Relaxed crystal structures

CaPt2P2 (I4/mmm), relaxed in r2SCAN:
{"group": "I4/mmm", "cell": {"a": 4.248, "c": 9.38}, "sites": [["Ca", "2a", 0, 0, 0], ["Pt", "4d", 0, 0.5, 0.25], ["P", "4e", 0, 0, 0.382]]}

CaTaP2 (P63/mmc), relaxed in PBE:
{"group": "P6_3/mmc", "cell": {"a": 3.633, "c": 13.533}, "sites": [["Ca", "2a", 0, 0, 0], ["Ta", "2d", "2/3", "1/3", 0.25], ["P", "4f", "1/3", "2/3", 0.141]]}

CaCuZnP2 (P3m1), relaxed in r2SCAN:
{"group": "P3m1", "cell": {"a": 3.919, "c": 6.811}, "sites": [["Ca", "1a", 0, 0, 0], ["Cu", "1b", "1/3", "2/3", 0.6342], ["Zn", "1c", "2/3", "1/3", 0.3791], ["P", "1b", "1/3", "2/3", 0.2707], ["P", "1c", "2/3", "1/3", 0.7322]]}

CaPt5P (P4/mmm), relaxed in r2SCAN:
{"group": "P4/mmm", "cell": {"a": 3.97, "c": 7.151}, "sites": [["Ca", "1c", 0.5, 0.5, 0], ["Pt", "1a", 0, 0, 0], ["Pt", "4i", 0, 0.5, 0.3007], ["P", "1b", 0, 0, 0.5]]}

CaZr2TaP4 (R-3m), relaxed in PBE:
{"group": "R-3m", "cell": {"a": 3.759, "c": 37.42}, "sites": [["Ca", "3a", 0, 0, 0], ["Ta", "3b", 0, 0, 0.5], ["Zr", "6c", 0, 0, 0.2433], ["P", "6c", 0, 0, 0.1303], ["P", "6c", 0, 0, 0.3826]]}

NaCaPt2P2 (P-3m1), relaxed in PBE:
{"group": "P-3m1", "cell": {"a": 4.011, "c": 8.845}, "sites": [["Ca", "1a", 0, 0, 0], ["Na", "1b", 0, 0, 0.5], ["Pt", "2d", "1/3", "2/3", 0.2414], ["P", "2d", "1/3", "2/3", 0.7532]]}

NaCaPt2P2 (P-3m1), relaxed in r2SCAN:
{"group": "P-3m1", "cell": {"a": 3.983, "c": 8.74}, "sites": [["Ca", "1a", 0, 0, 0], ["Na", "1b", 0, 0, 0.5], ["Pt", "2d", "1/3", "2/3", 0.2428], ["P", "2d", "1/3", "2/3", 0.7512]]}

KCaPt2P2 (P-6m2), relaxed in PBE:
{"group": "P-6m2", "cell": {"a": 4.031, "c": 9.599}, "sites": [["Ca", "1a", 0, 0, 0], ["K", "1b", 0, 0, 0.5], ["Pt", "2h", "1/3", "2/3", 0.2228], ["P", "2i", "2/3", "1/3", 0.2213]]}

NaCaPt2P2 (Imm2), relaxed in PBE:
{"group": "Imm2", "cell": {"a": 4.144, "b": 4.184, "c": 13.613}, "sites": [["Ca", "2a", 0, 0, 0], ["Na", "2b", 0, 0.5, 0.2539], ["Pt", "2a", 0, 0, 0.5886], ["Pt", "2b", 0, 0.5, 0.8349], ["P", "2a", 0, 0, 0.4168], ["P", "2b", 0, 0.5, 0.6655]]}

KCaPt2P2 (Imm2), relaxed in r2SCAN:
{"group": "Imm2", "cell": {"a": 4.254, "b": 4.24, "c": 13.698}, "sites": [["Ca", "2a", 0, 0, 0], ["K", "2b", 0, 0.5, 0.2484], ["Pt", "2a", 0, 0, 0.5813], ["Pt", "2b", 0, 0.5, 0.8384], ["P", "2a", 0, 0, 0.4148], ["P", "2b", 0, 0.5, 0.6619]]}
